Relaxed structures: I41/amd NbBO4(100) on Cmcm BaPdS2(110)

1 cell of NbBO4(100) on 1 of BaPdS2(110), with [001] along [001]; the film is strained by +2.2% and +1.7% in the plane and −0.8% along its normal. The learned potential PET-MAD placed the film on the substrate, for up to three pairs of terminations. DFT then relaxed up to 6 Å on each side of the interface, with the rest of the substrate held and the rest of the film rigid, and the same atoms of each slab alone.

The interface (12 B, 8 Ba, 12 Nb, 48 O, 8 Pd and 16 S atoms), relaxed in r2SCAN+rVV10:
104
Lattice="5.6048 0 0 0 6.3187 0 0 0 56" pbc="T T F"
S 4.204 4.353 7.528
Ba 4.206 1.13 7.738
S 1.404 6.271 8.559
Pd 0.011 4.503 9.404
Pd 2.798 4.508 9.408
S 4.206 2.796 10.276
S 1.402 4.587 11.356
Ba 1.404 1.384 11.46
Ba 4.204 4.122 13.164
S 4.204 0.945 13.254
S 1.401 2.681 14.357
Pd 0 0.95 15.164
Pd 2.802 0.95 15.164
S 4.204 5.538 15.97
S 1.401 0.955 17.073
Ba 1.401 4.097 17.163
Ba 4.204 0.487 18.884
S 4.204 3.629 18.975
S 1.401 5.365 20.077
Pd 0 3.634 20.884
Pd 2.802 3.634 20.884
S 4.204 1.904 21.691
S 1.401 3.639 22.793
Ba 1.401 0.463 22.883
S 4.227 6.244 24.607
Ba 4.209 3.135 24.665
S 1.409 1.758 25.784
Pd 0.009 0.01 26.583
Pd 2.831 0.021 26.57
S 4.209 4.623 27.536
S 1.437 0.129 28.378
Ba 1.374 3.365 28.572
O 1.641 1.836 30.919
O 0.862 4.869 30.92
O 5.143 0.667 31.834
O 5.113 2.854 31.834
O 2.988 3.848 31.838
O 2.959 6.042 31.844
B 0.559 1.776 31.891
B 1.941 4.93 31.895
Nb 3.287 1.762 32.034
Nb 4.821 4.939 32.013
O 1.47 1.767 33.112
O 1.022 4.938 33.111
O 3.745 1.773 33.96
O 4.359 4.935 33.956
O 0.119 0.653 35.081
Nb 1.931 1.774 35.08
B 4.767 1.774 35.09
O 0.119 2.896 35.077
O 2.377 3.812 35.073
Nb 0.561 4.935 35.077
B 3.337 4.935 35.082
O 2.377 6.057 35.076
O 3.767 1.775 36.173
O 4.331 4.935 36.173
O 1.529 1.776 37.053
O 0.965 4.934 37.053
O 5.162 0.66 38.155
B 0.532 1.775 38.155
Nb 3.352 1.775 38.156
O 5.162 2.89 38.156
O 2.937 3.819 38.156
B 1.962 4.935 38.155
Nb 4.747 4.935 38.155
O 2.937 6.05 38.156
O 1.529 1.775 39.257
O 0.965 4.934 39.257
O 3.768 1.774 40.137
O 4.332 4.935 40.137
O 0.134 0.66 41.24
Nb 1.945 1.775 41.24
B 4.764 1.775 41.239
O 0.134 2.891 41.24
O 2.36 3.819 41.24
Nb 0.549 4.935 41.24
B 3.334 4.935 41.239
O 2.36 6.05 41.241
O 3.767 1.775 42.342
O 4.331 4.935 42.342
O 1.529 1.776 43.221
O 0.965 4.934 43.221
O 5.179 0.654 44.313
B 0.536 1.775 44.319
Nb 3.362 1.775 44.32
O 5.178 2.896 44.313
O 2.922 3.813 44.313
B 1.958 4.933 44.319
Nb 4.738 4.935 44.32
O 2.921 6.055 44.313
O 1.554 1.776 45.434
O 0.942 4.934 45.434
O 3.824 1.773 46.268
O 4.276 4.933 46.27
Nb 2.051 1.774 47.378
Nb 0.443 4.932 47.379
O 0.167 0.676 47.545
B 4.752 1.772 47.526
O 0.165 2.872 47.547
O 2.329 3.835 47.545
B 3.348 4.932 47.526
O 2.329 6.031 47.544
O 3.653 1.774 48.471
O 4.447 4.935 48.472

The strained slab of I41/amd NbBO4(100) alone (12 B, 12 Nb and 48 O atoms), relaxed in r2SCAN+rVV10:
72
Lattice="5.6048 0 0 0 6.3187 0 0 0 30.72" pbc="T T F"
O 1.659 1.781 6.6
O 0.852 4.94 6.6
O 5.132 0.687 7.507
B 0.552 1.781 7.541
O 5.132 2.875 7.507
O 2.983 3.846 7.508
B 1.959 4.941 7.541
O 2.984 6.035 7.507
Nb 3.265 1.781 7.678
Nb 4.851 4.94 7.678
O 1.475 1.781 8.788
O 1.036 4.941 8.788
O 3.746 1.781 9.623
O 4.37 4.941 9.623
O 0.126 0.659 10.742
Nb 1.943 1.782 10.738
B 4.769 1.782 10.743
O 0.126 2.904 10.742
O 2.385 3.818 10.742
Nb 0.568 4.941 10.738
B 3.346 4.941 10.743
O 2.385 6.064 10.742
O 3.776 1.781 11.836
O 4.34 4.941 11.836
O 1.538 1.782 12.716
O 0.974 4.94 12.716
O 5.171 0.666 13.818
B 0.54 1.782 13.818
Nb 3.36 1.782 13.818
O 5.17 2.897 13.819
O 2.945 3.826 13.819
B 1.97 4.941 13.818
Nb 4.755 4.941 13.818
O 2.945 6.057 13.819
O 1.537 1.782 14.92
O 0.973 4.941 14.92
O 3.776 1.781 15.8
O 4.34 4.941 15.8
O 0.143 0.666 16.903
Nb 1.953 1.782 16.903
B 4.773 1.782 16.902
O 0.142 2.897 16.903
O 2.368 3.825 16.903
Nb 0.558 4.941 16.903
B 3.343 4.941 16.902
O 2.368 6.056 16.904
O 3.776 1.781 18.004
O 4.34 4.941 18.005
O 1.538 1.782 18.884
O 0.974 4.94 18.884
O 5.188 0.661 19.976
B 0.544 1.782 19.981
Nb 3.371 1.782 19.983
O 5.186 2.903 19.976
O 2.93 3.82 19.976
B 1.967 4.94 19.982
Nb 4.746 4.942 19.983
O 2.929 6.061 19.976
O 1.562 1.782 21.097
O 0.951 4.94 21.097
O 3.832 1.779 21.931
O 4.285 4.939 21.933
Nb 2.06 1.781 23.041
Nb 0.452 4.938 23.042
O 0.175 0.683 23.208
B 4.761 1.778 23.189
O 0.173 2.878 23.21
O 2.338 3.841 23.208
B 3.357 4.939 23.188
O 2.338 6.038 23.207
O 3.661 1.781 24.134
O 4.455 4.942 24.134
